Relaxed crystal structures

Al2ZrS5 (P-3m1), relaxed in r2SCAN+rVV10:
{"group": "P-3m1", "cell": {"a": 3.648, "c": 15.258}, "sites": [["Al", "2c", 0, 0, 0.3611], ["Zr", "1a", 0, 0, 0], ["S", "1b", 0, 0, 0.5], ["S", "2d", "1/3", "2/3", 0.0954], ["S", "2d", "1/3", "2/3", 0.7019]]}

Al2ZrS5 (C2/c), relaxed in r2SCAN+rVV10:
{"group": "C2/c", "cell": {"a": 6.263, "b": 18.042, "c": 11.621, "beta": 99}, "sites": [["Al", "4e", 0, 0.7442, 0.25], ["Al", "4e", 0, 0.9587, 0.25], ["Zr", "4e", 0, 0.3505, 0.25], ["Zr", "4e", 0, 0.5508, 0.25], ["Al", "8f", 0.0513, 0.1505, 0.4262], ["S", "8f", 0.3883, 0.1545, 0.3793], ["S", "8f", 0.3882, 0.3493, 0.3693], ["S", "8f", 0.3722, 0.5444, 0.3781], ["S", "8f", 0.3511, 0.7518, 0.3725], ["S", "8f", 0.3472, 0.9508, 0.3655]]}

Al2ZrS5 (P3m1), relaxed in r2SCAN+rVV10:
{"group": "P3m1", "cell": {"a": 3.607, "c": 14.828}, "sites": [["Zr", "1a", 0, 0, 0], ["S", "1b", "1/3", "2/3", 0.0981], ["S", "1c", "2/3", "1/3", 0.8993], ["S", "1c", "2/3", "1/3", 0.3013], ["Al", "1a", 0, 0, 0.3754], ["S", "1b", "1/3", "2/3", 0.4757], ["Al", "1b", "1/3", "2/3", 0.6231], ["S", "1a", 0, 0, 0.6884]]}

Al2ZrS5 (P21/m), relaxed in r2SCAN+rVV10:
{"group": "P2_1/m", "cell": {"a": 6.29, "b": 3.669, "c": 15.275, "beta": 89.55}, "sites": [["Zr", "2e", 0.8874, 0.25, 0.0997], ["S", "2e", 0.2373, 0.25, -0.0005], ["S", "2e", 0.5678, 0.25, 0.1904], ["S", "2e", 0.0966, 0.75, 0.187], ["Al", "2e", 0.5882, 0.25, 0.3301], ["Al", "2e", 0.0869, 0.75, 0.3298], ["S", "2e", 0.9222, 0.25, 0.3932], ["S", "2e", 0.4189, 0.75, 0.3939]]}

Al2ZrS5 (I41/amd), relaxed in r2SCAN+rVV10:
{"group": "I4_1/amd", "origin": 2, "cell": {"a": 7.15, "c": 50.867}, "sites": [["Al", "8c", 0, 0, 0], ["Al", "16h", 0, 0.9772, 0.2017], ["Zr", "16h", 0, -0.0053, 0.3996], ["Al", "8e", 0, 0.25, 0.275], ["S", "16h", 0, -0.0147, 0.0459], ["S", "16h", 0, 0.9879, 0.2497], ["S", "16h", 0, 0.9804, 0.4515], ["S", "16h", 0, 0.0023, 0.65], ["S", "16h", 0, 0.0021, 0.8458]]}

Al2ZrS5 (I-4), relaxed in r2SCAN+rVV10:
{"group": "I-4", "cell": {"a": 15.925, "c": 10.242}, "sites": [["Al", "8g", 0.4037, 0.1978, 0.0046], ["Zr", "8g", 0.495, 0.2481, 0.6209], ["Al", "8g", 0.8956, 0.4463, 0.6179], ["Zr", "8g", 0.2987, 0.6465, 0.6271], ["Al", "8g", 0.6937, 0.8501, 0.5943], ["Al", "8g", 0.0883, 0.0437, 0.6102], ["S", "8g", 0.8953, 0.9495, 0.8502], ["S", "8g", 0.3046, 0.1505, 0.8617], ["S", "8g", 0.6934, 0.3442, 0.8836], ["S", "8g", 0.0918, 0.5472, 0.8628], ["S", "8g", 0.491, 0.7474, 0.8807], ["S", "8g", 0.3049, 0.1464, 0.3683], ["S", "8g", 0.7052, 0.3453, 0.3823], ["S", "8g", 0.0976, 0.5565, 0.3875], ["S", "8g", 0.4989, 0.7539, 0.3761], ["S", "8g", 0.9031, 0.952, 0.3825]]}

Al2ZrS5 (C2/m), relaxed in r2SCAN+rVV10:
{"group": "C2/m", "cell": {"a": 12.395, "b": 35.962, "c": 7.138, "beta": 125.79}, "sites": [["Al", "4e", 0.25, 0.25, 0], ["Al", "4h", 0, 0.6966, 0.5], ["Al", "4g", 0, 0.6972, 0], ["Al", "8j", 0.7439, 0.1475, -0.0023], ["Zr", "4g", 0, 0.0976, 0], ["Al", "4h", 0, 0.1013, 0.5], ["Zr", "8j", 0.7508, 0.0518, 0.0106], ["Zr", "2d", 0, 0.5, 0.5], ["Zr", "2b", 0, 0.5, 0], ["Al", "8j", 0.125, 0.2018, 0.3737], ["S", "8j", 0.9915, 0.2534, 0.2417], ["S", "8j", 0.9901, 0.1519, 0.2455], ["S", "8j", 0.5122, 0.1555, 0.7636], ["S", "8j", 0.0057, 0.0536, 0.268], ["S", "8j", 0.4989, 0.0507, 0.7494], ["S", "8j", 0.7439, 0.2012, 0.7584], ["S", "8j", 0.7433, 0.202, 0.2308], ["S", "8j", 0.7495, 0.1039, 0.76], ["S", "8j", 0.7655, 0.1051, 0.263], ["S", "4i", 0.7538, 0, 0.7648], ["S", "4i", 0.7533, 0, 0.2583]]}

Al2ZrS5 (Cmcm), relaxed in r2SCAN+rVV10:
{"group": "Cmcm", "cell": {"a": 3.653, "b": 12.014, "c": 17.702}, "sites": [["Zr", "4a", 0, 0, 0], ["Al", "8f", 0, 0.4639, 0.1551], ["S", "8f", 0, 0.078, 0.1375], ["S", "8f", 0, 0.365, 0.0436], ["S", "4c", 0, 0.3492, 0.25]]}

Al2ZrS5 (Cm), relaxed in r2SCAN+rVV10:
{"group": "Cm", "cell": {"a": 6.308, "b": 18.246, "c": 8.961, "beta": 89.91}, "sites": [["Zr", "2a", 0, 0, 0.155], ["Al", "4b", -0.0246, 0.2035, 0.165], ["Zr", "4b", -0.0181, 0.3997, 0.1363], ["S", "2a", 0.6581, 0, 0.9909], ["S", "4b", 0.6622, 0.2073, 0.0181], ["S", "4b", 0.632, 0.3927, 0.0078], ["S", "2a", 0.3266, 0, 0.3096], ["S", "4b", 0.303, 0.2022, 0.3141], ["S", "4b", 0.3139, 0.3964, 0.3164], ["Al", "4b", 0.3204, 0.1968, 0.5715], ["Al", "4b", 0.2987, 0.4053, 0.5788], ["S", "2a", 0.9856, 0, 0.65], ["S", "4b", -0.0214, 0.1987, 0.6548], ["S", "4b", -0.0299, 0.4015, 0.6571]]}

Al2ZrS5 (P3m1), relaxed in r2SCAN+rVV10:
{"group": "P3m1", "cell": {"a": 3.606, "c": 147.73}, "sites": [["S", "1c", "2/3", "1/3", 0], ["Zr", "1a", 0, 0, 0.0101], ["S", "1b", "1/3", "2/3", 0.0201], ["S", "1c", "2/3", "1/3", 0.0401], ["Zr", "1a", 0, 0, 0.0501], ["S", "1b", "1/3", "2/3", 0.06], ["S", "1c", "2/3", "1/3", 0.0801], ["Zr", "1a", 0, 0, 0.0901], ["S", "1b", "1/3", "2/3", 0.1], ["S", "1c", "2/3", "1/3", 0.1201], ["Zr", "1a", 0, 0, 0.13], ["S", "1b", "1/3", "2/3", 0.14], ["S", "1c", "2/3", "1/3", 0.16], ["Zr", "1a", 0, 0, 0.17], ["S", "1b", "1/3", "2/3", 0.18], ["S", "1c", "2/3", "1/3", 0.2], ["Zr", "1a", 0, 0, 0.21], ["S", "1b", "1/3", "2/3", 0.22], ["S", "1c", "2/3", "1/3", 0.24], ["Zr", "1a", 0, 0, 0.25], ["S", "1b", "1/3", "2/3", 0.26], ["S", "1c", "2/3", "1/3", 0.28], ["Zr", "1a", 0, 0, 0.29], ["S", "1b", "1/3", "2/3", 0.3], ["S", "1c", "2/3", "1/3", 0.32], ["Zr", "1a", 0, 0, 0.33], ["S", "1b", "1/3", "2/3", 0.3399], ["S", "1c", "2/3", "1/3", 0.3598], ["Zr", "1a", 0, 0, 0.3698], ["S", "1b", "1/3", "2/3", 0.3797], ["S", "1c", "2/3", "1/3", 0.3997], ["Al", "1a", 0, 0, 0.4072], ["S", "1b", "1/3", "2/3", 0.4172], ["Al", "1b", "1/3", "2/3", 0.432], ["S", "1a", 0, 0, 0.4385], ["S", "1c", "2/3", "1/3", 0.4598], ["Al", "1a", 0, 0, 0.4673], ["S", "1b", "1/3", "2/3", 0.4773], ["Al", "1b", "1/3", "2/3", 0.4921], ["S", "1a", 0, 0, 0.4986], ["S", "1c", "2/3", "1/3", 0.5199], ["Al", "1a", 0, 0, 0.5274], ["S", "1b", "1/3", "2/3", 0.5373], ["Al", "1b", "1/3", "2/3", 0.5522], ["S", "1a", 0, 0, 0.5587], ["S", "1c", "2/3", "1/3", 0.5799], ["Al", "1a", 0, 0, 0.5875], ["S", "1b", "1/3", "2/3", 0.5974], ["Al", "1b", "1/3", "2/3", 0.6123], ["S", "1a", 0, 0, 0.6187], ["S", "1c", "2/3", "1/3", 0.64], ["Al", "1a", 0, 0, 0.6475], ["S", "1b", "1/3", "2/3", 0.6575], ["Al", "1b", "1/3", "2/3", 0.6723], ["S", "1a", 0, 0, 0.6788], ["S", "1c", "2/3", "1/3", 0.7001], ["Al", "1a", 0, 0, 0.7076], ["S", "1b", "1/3", "2/3", 0.7176], ["Al", "1b", "1/3", "2/3", 0.7324], ["S", "1a", 0, 0, 0.7389], ["S", "1c", "2/3", "1/3", 0.7602], ["Al", "1a", 0, 0, 0.7677], ["S", "1b", "1/3", "2/3", 0.7776], ["Al", "1b", "1/3", "2/3", 0.7925], ["S", "1a", 0, 0, 0.799], ["S", "1c", "2/3", "1/3", 0.8202], ["Al", "1a", 0, 0, 0.8278], ["S", "1b", "1/3", "2/3", 0.8377], ["Al", "1b", "1/3", "2/3", 0.8526], ["S", "1a", 0, 0, 0.8591], ["S", "1c", "2/3", "1/3", 0.8803], ["Al", "1a", 0, 0, 0.8878], ["S", "1b", "1/3", "2/3", 0.8978], ["Al", "1b", "1/3", "2/3", 0.9126], ["S", "1a", 0, 0, 0.9191], ["S", "1c", "2/3", "1/3", 0.9404], ["Al", "1a", 0, 0, 0.9479], ["S", "1b", "1/3", "2/3", 0.9579], ["Al", "1b", "1/3", "2/3", 0.9727], ["S", "1a", 0, 0, 0.9792]]}

Al2ZrS5 (R3m), relaxed in r2SCAN+rVV10:
{"group": "R3m", "cell": {"a": 3.608, "c": 44.492}, "sites": [["Zr", "3a", 0, 0, 0], ["S", "3a", 0, 0, 0.366], ["S", "3a", 0, 0, 0.6331], ["S", "3a", 0, 0, 0.7671], ["Al", "3a", 0, 0, 0.1251], ["S", "3a", 0, 0, 0.4918], ["Al", "3a", 0, 0, 0.5409], ["S", "3a", 0, 0, 0.8959]]}

Al2ZrS5 (I-4m2), relaxed in r2SCAN+rVV10:
{"group": "I-4m2", "cell": {"a": 7.147, "c": 50.733}, "sites": [["Al", "4f", 0, 0.5, 0.0463], ["Al", "4e", 0, 0, 0.5975], ["Al", "8i", 0.5, 0.2273, 0.0247], ["Al", "8i", 0.2481, 0, 0.0722], ["Al", "8i", 0, 0.2273, 0.1207], ["Zr", "8i", 0.2464, 0.5, 0.1729], ["Zr", "8i", 0.5, 0.2477, 0.2236], ["S", "8i", 0.271, 0.5, 0.0226], ["S", "8i", 0.265, 0, 0.0264], ["S", "8i", 0, 0.2398, 0.0724], ["S", "8i", 0.5, 0.2383, 0.0722], ["S", "8i", 0.2302, 0.5, 0.1209], ["S", "8i", 0.235, 0, 0.1181], ["S", "8i", 0, 0.2481, 0.1683], ["S", "8i", 0.5, 0.2479, 0.1731], ["S", "8i", 0.246, 0, 0.2255], ["S", "8i", 0.2459, 0.5, 0.2228]]}

Al2ZrS5 (P-3m1), relaxed in r2SCAN+rVV10:
{"group": "P-3m1", "cell": {"a": 3.605, "c": 29.843}, "sites": [["Zr", "1a", 0, 0, 0], ["Zr", "1b", 0, 0, 0.5], ["S", "2d", "1/3", "2/3", 0.0494], ["S", "2d", "2/3", "1/3", 0.1515], ["Al", "2c", 0, 0, 0.1878], ["S", "2d", "1/3", "2/3", 0.2384], ["Al", "2d", "1/3", "2/3", 0.3112], ["S", "2c", 0, 0, 0.3442], ["S", "2d", "2/3", "1/3", 0.4505]]}

Al2ZrS5 (C2/m), relaxed in r2SCAN+rVV10:
{"group": "C2/m", "cell": {"a": 24.912, "b": 6.804, "c": 7.284, "beta": 98.42}, "sites": [["Al", "2a", 0, 0, 0], ["Al", "2c", 0, 0, 0.5], ["Al", "4i", 0.4398, 0, 0.2189], ["Al", "8j", 0.0966, 0.2356, 0.2979], ["Zr", "4i", 0.2766, 0, 0.894], ["Zr", "4i", 0.2789, 0, 0.3809], ["S", "4i", 0.0937, 0, 0.0661], ["S", "4i", 0.0937, 0, 0.5272], ["S", "4i", 0.3917, 0, 0.9231], ["S", "4i", 0.3923, 0, 0.4682], ["S", "8j", 0.0016, 0.2441, 0.7509], ["S", "8j", 0.1952, 0.2463, 0.8474], ["S", "8j", 0.1963, 0.2453, 0.3497]]}
